Relaxed structures: amorphous B62N38 at 2.147 g/cm³

A learned potential made each cell by melting and quenching, and DFT then relaxed it at 0 K.

A cell of the glass, at a fixed density (B62N38), relaxed in r2SCAN+rVV10:
100
Lattice="9.7611 0 0 0 9.7611 0 0 0 9.7611" pbc="T T T"
B 2.201 4.167 0.141
B 5.439 7.86 0.105
B 4.619 0.392 0.223
B 0.441 4.63 0.201
N 3.283 1.28 0.276
B 4.218 5.471 0.354
B 0.056 6.37 0.422
B 1.919 0.508 0.647
B 7.514 6.968 0.723
N 5.944 0.859 0.766
N 6.656 8.188 0.809
B 9.138 3.387 0.886
B 1.625 5.823 0.921
B 7.126 9.582 0.918
B 0.056 1.694 1.025
B 8.978 0.066 1.146
B 6.227 2.22 1.174
B 4.367 4.153 1.344
B 7.469 3.443 1.444
N 8.739 6.659 1.36
B 3.234 2.182 1.513
N 2.845 3.607 1.479
N 1.886 9.5 1.861
B 0.544 8.915 2.098
N 6.823 4.548 2.169
B 0.113 2.777 2.257
B 5.536 3.751 2.367
N 1.988 5.753 2.366
N 3.416 1.457 2.74
B 2.638 4.51 2.714
B 9.038 6.903 2.719
B 2.855 0.118 2.889
N 0.456 7.738 2.923
B 1.709 6.954 3.117
N 5.491 2.673 3.39
B 7.128 5.325 3.381
N 0.438 2.844 3.657
N 8.174 6.328 3.704
B 4.287 1.964 3.758
N 3.19 9.089 4.036
N 7.821 3.185 4.13
N 2.735 3.981 4.084
B 6.641 2.345 4.157
B 2.557 7.826 4.234
B 1.682 2.994 4.445
B 9.064 2.661 4.501
N 6.343 5.018 4.613
B 8.055 6.913 5.042
N 6.645 1.292 5.112
N 4.143 1.471 5.135
B 7.229 4.086 5.137
B 3.497 4.59 5.21
N 4.118 6.001 5.257
B 3.815 9.706 5.267
N 1.742 2.175 5.616
B 5.712 5.984 5.569
N 6.756 7.227 5.57
B 5.395 0.866 5.711
N 2.208 7.625 5.711
B 7.832 0.868 5.755
N 9.04 1.889 5.833
N 9.337 7.314 5.828
B 0.685 1.285 5.993
B 1.007 6.694 5.969
B 3.457 6.891 6.137
B 3.164 2.248 6.213
B 6.586 8.487 6.193
B 9.263 8.796 6.178
N 0.726 9.619 6.214
B 2.057 9.016 6.322
N 7.922 9.324 6.263
N 3.549 3.719 6.364
N 7.581 3.913 6.522
B 5.069 9.251 6.488
B 8.415 2.84 6.924
N 5.804 5.567 7.057
B 3.388 9.734 7.055
B 1.194 5.806 7.312
B 9.687 6.914 7.308
N 3.271 1.404 7.462
B 6.824 4.699 7.491
B 3.18 4.259 7.636
N 3.788 7.051 7.594
B 4.931 6.188 7.957
B 3.942 8.523 8.024
B 2.799 5.85 8.165
N 8.553 2.644 8.318
B 0.097 5.785 8.609
B 3.057 2.024 8.678
N 2.71 3.416 8.729
B 9.554 7.476 8.806
N 7.171 4.661 8.892
B 9.409 1.898 9.138
B 8.143 3.695 9.276
N 5.305 6.343 9.446
N 4.501 8.824 9.398
B 0.511 0.611 9.527
B 9.503 8.899 9.558
N 2.819 5.755 9.729
B 6.716 5.798 9.655

A cell of the glass, at a fixed density (B62N38), relaxed in r2SCAN+rVV10:
100
Lattice="9.7611 0 0 0 9.7611 0 0 0 9.7611" pbc="T T T"
B 6.745 0.877 0.135
B 5.124 6.971 0.055
N 1.294 6.863 0.193
B 5.559 9.422 0.242
B 3.977 3.04 0.329
B 0.22 0.986 0.499
B 4.794 4.624 0.552
B 1.019 5.462 0.591
B 0.865 2.538 0.713
B 2.836 4.556 0.941
B 8.162 3.012 1.037
B 6.683 2.291 1.114
N 4.084 7.066 1.062
B 2.42 2.977 1.246
N 4.384 9.44 1.218
B 1.097 7.747 1.35
B 5.278 3.141 1.524
B 3.525 8.277 1.496
B 3.824 5.734 1.619
N 9.445 0.448 1.774
B 4.12 0.869 1.77
N 9.517 2.885 1.82
N 0.261 5.322 1.903
N 9.481 7.753 1.931
B 3.784 2.365 1.997
B 5.196 4.733 2.248
N 2.165 8.331 2.171
B 8.798 8.97 2.268
B 9.217 1.621 2.529
B 9.552 4.133 2.567
B 9.621 6.501 2.596
B 2.997 3.793 2.688
B 5.749 5.892 3.163
N 7.596 9.106 3.15
B 3.905 5.326 3.338
B 1.914 8.89 3.518
B 6.281 8.532 3.592
N 5.829 7.177 3.673
N 8.557 1.645 3.778
N 8.858 4.106 3.837
B 7.626 0.578 3.937
B 2.535 4.605 4.148
N 9.631 6.407 4.109
B 2.975 6.356 4.182
B 2.806 0.321 4.431
N 0.67 8.757 4.416
B 5.45 0.029 4.485
B 8.345 2.894 4.464
B 4.662 6.626 4.479
B 8.759 5.29 4.597
B 1.349 5.983 4.731
B 9.534 7.71 4.838
N 4.151 0.615 4.894
N 6.595 0.778 4.909
N 1.685 1.08 5.027
B 0.66 0.128 5.33
B 1.602 4.453 5.585
N 7.531 2.944 5.667
B 1.794 2.25 5.792
N 7.976 5.402 5.77
B 4.272 1.639 5.931
B 6.594 1.857 5.855
B 3.245 4.062 5.864
B 4.624 5.862 5.893
N 8.577 7.806 5.929
N 0.775 3.29 6.113
N 3.173 2.59 6.254
B 1.542 6.272 6.327
B 7.438 4.197 6.393
B 7.788 6.676 6.423
N 9.662 0.188 6.567
N 5.438 1.857 6.724
N 4.078 4.972 6.731
B 8.599 8.966 6.791
B 2.676 4.995 7.372
N 6.86 6.769 7.545
B 0.726 3.565 7.566
N 2.018 6.338 7.587
N 6.876 4.299 7.696
B 0.428 0.747 7.802
N 1.874 1.233 7.94
B 2.837 2.478 7.901
N 7.679 9.079 7.888
B 5.292 2.15 8.144
N 2.129 3.829 8.163
B 6.38 5.544 8.226
B 6.733 8.042 8.233
B 2.389 0.015 8.313
N 2.533 8.546 8.615
B 7.262 3.321 8.707
N 4.032 2.365 8.751
B 1.973 7.271 8.763
B 8.034 0.196 8.999
N 9.458 0.522 9.011
N 6.499 2.166 8.95
B 9.726 3.668 9.051
N 5.769 8.161 9.32
N 5.489 5.624 9.387
N 8.4 3.606 9.55
B 1.553 4.019 9.608

A cell of the glass, at a fixed density (B62N38), relaxed in r2SCAN+rVV10:
100
Lattice="9.7611 0 0 0 9.7611 0 0 0 9.7611" pbc="T T T"
N 2.126 2.107 0.05
B 3.368 1.316 0.096
B 6.272 0.976 0.314
B 6.355 8.888 0.251
N 0.389 6.99 0.549
B 1.719 7.573 0.539
B 7.772 1.344 0.795
B 1.91 3.167 1.001
B 7.693 6.987 0.987
N 2.76 4.391 1.063
N 8.965 1.342 1.244
B 4.698 1.633 1.248
B 5.699 4.522 1.153
N 7.116 8.228 1.236
B 3.771 0.11 1.391
B 4.139 4.306 1.367
N 2.672 6.982 1.427
B 5.463 0.173 1.606
B 2.206 5.6 1.609
B 9.727 6.15 1.705
N 0.857 3.015 1.951
N 8.352 6.255 2.031
B 4.989 3.022 2.159
B 9.716 1.919 2.279
N 0.97 5.407 2.358
B 6.356 4.107 2.549
B 3.225 7.756 2.5
N 3.212 9.23 2.638
B 6.98 8.548 2.758
B 0.88 4.069 2.908
N 5.954 9.595 2.882
B 7.332 6.056 3.054
B 4.427 3.758 3.435
N 6.553 7.19 3.366
N 8.251 9.212 3.431
N 3.893 6.931 3.51
N 7.113 4.684 3.605
B 9.353 8.512 3.622
N 9.463 1.623 3.707
B 8.223 0.856 3.935
B 5.775 0.76 3.976
B 5.251 7.121 4.034
N 0.779 7.971 3.954
B 3.466 9.685 3.994
B 3.241 5.861 4.2
N 0.953 3.68 4.282
N 4.435 0.925 4.507
N 6.998 1.412 4.521
N 4.011 4.574 4.473
B 0.383 2.409 4.699
N 1.957 5.886 4.827
B 0.906 6.837 4.919
B 6.953 4.678 5.023
B 1.315 8.92 5.005
N 2.704 9.086 5.107
B 1.337 4.638 5.256
N 5.34 7.009 5.434
B 6.806 2.494 5.529
B 6.503 6.221 5.824
B 4.326 1.49 5.881
B 4.467 4.343 5.86
N 9.744 6.79 6.046
N 0.342 9.279 6.019
N 0.505 2.067 6.111
B 5.187 2.892 6.339
B 7.446 3.75 6.426
B 3.358 9.183 6.414
B 4.369 6.848 6.489
N 0.792 4.503 6.568
B 0.51 0.765 6.74
B 9.53 5.492 6.725
B 9.679 8.07 6.741
N 3.639 0.733 6.909
N 4.21 5.414 6.869
B 0.547 3.181 7.027
N 7.085 6.432 7.088
B 7.936 5.175 7.246
N 3.897 8.043 7.168
B 6.729 2.368 7.257
N 0.854 0.671 8.114
B 4.724 4.941 8.069
B 5.491 3.072 8.2
B 7.106 3.969 8.233
N 9.661 8.144 8.186
B 4.144 0.627 8.327
B 6.866 7.111 8.32
B 4.678 8.614 8.275
B 6.069 1.286 8.36
N 0.288 3.003 8.453
B 0.956 9.103 8.627
N 5.973 8.169 8.766
B 1.08 1.848 8.904
B 9.286 3.965 9.039
B 8.236 5.096 8.981
B 5.663 4.483 9.226
B 9.301 7.219 9.203
B 4.921 1.859 9.301
N 7.897 6.571 9.336
N 2.02 8.679 9.464
B 3.341 9.375 9.584

A cell of the glass, at a fixed density (B62N38), relaxed in r2SCAN+rVV10:
100
Lattice="9.7611 0 0 0 9.7611 0 0 0 9.7611" pbc="T T T"
B 0.939 2.188 0.071
N 6.283 7.947 0.309
B 5.612 3.227 0.562
B 7.74 0.679 0.736
N 4.538 4.266 0.708
B 8.6 6.323 0.778
B 6.405 9.391 0.835
B 7.959 2.473 0.857
B 2.005 7.784 0.882
B 4.65 1.307 1.026
B 2.872 3.21 1.036
B 9.233 9.664 1.103
N 6.866 3.396 1.216
B 9.587 2.792 1.365
N 5.283 0.138 1.647
B 0.614 1.225 1.556
N 3.522 1.961 1.633
N 9.031 7.002 1.793
B 8.704 1.403 2.018
B 4.647 4.853 2.077
N 2.082 8.26 2.081
B 9.257 8.309 2.153
B 2.316 4.326 2.277
B 7.067 4.309 2.301
B 9.61 4.005 2.487
B 3.017 1.168 2.661
N 5.896 5.049 2.732
N 3.435 5.097 2.768
N 1.562 0.899 2.851
B 1.316 9.109 2.886
N 1.081 4.536 3.017
N 8.323 4.468 3.019
B 5.121 0.021 3.08
N 0.027 8.774 3.519
N 3.873 0.508 3.596
B 8.45 1.662 3.677
B 5.904 5.726 3.995
B 8.334 5.408 4.116
B 3.449 5.703 4.061
N 6.087 9.246 4.06
B 1.036 5.423 4.155
B 8.952 9.706 4.186
B 7.239 0.345 4.256
B 1.242 1.221 4.306
N 7.151 1.825 4.396
N 7.141 6.004 4.636
N 9.62 1.423 4.665
N 2.228 5.972 4.742
N 4.68 6.055 4.681
N 9.558 5.753 4.769
B 3.523 0.49 4.974
N 2.209 1.004 5.341
B 5.521 8.894 5.389
B 7.101 2.634 5.61
B 7.143 7.004 5.67
B 9.519 6.607 5.896
B 4.708 6.843 5.884
N 4.407 9.652 5.936
B 2.254 6.62 6.005
B 9.429 1.979 6.07
N 5.905 7.658 6.052
N 8.39 2.936 6.266
N 8.366 7.305 6.343
B 5.954 3.463 6.668
N 0.982 6.894 6.687
N 3.482 6.921 6.702
B 1.773 0.879 6.755
N 0.504 1.478 7.111
B 4.362 3.711 7.09
B 3.975 9.415 7.313
B 8.245 3.887 7.376
N 6.811 4.207 7.576
B 8.653 8.087 7.553
N 2.588 0.048 7.653
N 3.292 4.062 7.679
B 0.566 7.756 7.896
B 1.316 6.156 8.122
B 3.285 6.783 8.13
N 4.976 8.905 8.246
N 7.852 9.058 8.188
N 0.993 4.807 8.351
B 6.417 9.471 8.398
B 9.7 1.5 8.523
B 2.112 3.908 8.5
B 9.281 4.527 8.576
B 6.509 5.07 8.702
B 1.768 9.206 8.704
B 1.834 7.446 9.019
B 8.714 0.154 9.146
B 6.419 1.239 9.089
B 8.001 1.731 9.056
B 8.073 5.759 9.142
N 4.353 6.577 9.098
B 5.1 7.809 9.148
B 9.122 2.965 9.388
B 4.961 5.259 9.414
N 2.161 2.92 9.528
B 0.68 0.359 9.648
B 7.21 6.979 9.65
N 5.313 1.966 9.671

A cell of the glass, at a fixed density (B62N38), relaxed in r2SCAN+rVV10:
100
Lattice="9.7611 0 0 0 9.7611 0 0 0 9.7611" pbc="T T T"
N 3.514 1.912 0.101
N 8.079 3.476 0.203
N 0.964 5.523 0.233
B 1.466 9.489 0.192
B 2.175 4.676 0.25
B 4.854 1.604 0.472
B 7.038 2.53 0.494
B 9.303 2.745 0.542
N 5.24 5.417 0.896
B 9.685 6.185 1.04
B 0.605 8.489 1.098
B 2.731 8.86 1.102
B 2.78 2.538 1.188
B 7.004 7.448 1.196
N 2.875 4.028 1.314
B 5.315 6.985 1.361
N 5.064 0.716 1.566
B 7.996 6.11 1.577
N 7.26 1.701 1.65
B 4.101 4.679 1.75
B 6.429 0.559 1.922
B 6.418 5.783 1.934
B 3.968 7.859 1.875
N 9.484 2.566 2.003
N 2.046 1.779 2.113
B 4.054 9.586 2.144
B 2.4 0.366 2.273
B 0.09 7.742 2.4
B 6.958 8.815 2.381
B 8.259 2.089 2.606
B 1.62 8.564 2.649
B 8.101 7.494 2.741
B 0.88 2.309 2.805
B 9.23 6.151 2.774
N 4.369 4.8 3.133
B 5.562 5.601 3.346
B 2.925 7.549 3.394
B 4.326 8.428 3.509
B 1.24 7.24 3.572
N 7.114 8.155 3.646
B 2.783 9.409 3.822
N 7.875 1.907 4.01
B 5.837 7.708 4.139
N 0.798 2.261 4.241
B 3.463 4.767 4.347
B 9.685 5.484 4.291
B 2.433 6.119 4.369
B 6.714 2.598 4.461
N 5.794 6.307 4.62
N 5.43 1.922 4.748
N 1.054 6.384 4.687
B 0.818 0.882 4.797
N 6.388 3.953 4.846
N 2.082 0.183 4.999
B 8.035 0.843 4.978
B 5.088 3.285 5.014
N 9.324 0.261 5.221
N 9.403 4.41 5.237
B 6.636 5.358 5.243
B 0.297 3.127 5.271
N 3.818 3.844 5.389
B 5.526 0.729 5.547
N 6.929 0.41 5.816
B 2.126 9.221 6.234
B 3.375 2.924 6.436
N 7.549 5.614 6.362
B 4.655 9.226 6.425
B 9.388 9.219 6.413
B 8.677 4.722 6.454
N 0.558 2.556 6.595
N 3.348 8.692 6.735
B 1.914 2.188 6.813
B 7.016 9.089 6.77
N 0.902 8.908 6.902
N 5.738 8.483 7.052
N 8.295 8.695 7.273
B 5.565 7.122 7.438
N 4.274 2.397 7.488
B 6.878 6.102 7.515
B 3.157 7.53 7.558
N 8.911 4.103 7.744
N 4.241 6.617 7.728
N 2.127 1.342 7.937
B 0.001 2.946 7.851
B 0.731 7.966 7.95
B 3.98 5.27 8.171
N 1.89 7.199 8.176
B 5.22 3.047 8.363
N 5.182 4.455 8.362
B 8.829 7.857 8.371
B 3.345 1.807 8.455
N 2.67 4.898 8.645
B 1.706 5.974 8.815
B 8.109 4.387 8.874
N 7.246 5.604 8.909
B 1.213 1.139 9.037
N 0.3 2.284 9.159
B 5.881 5.165 9.392
N 5.877 2.284 9.451
B 8.028 6.862 9.652
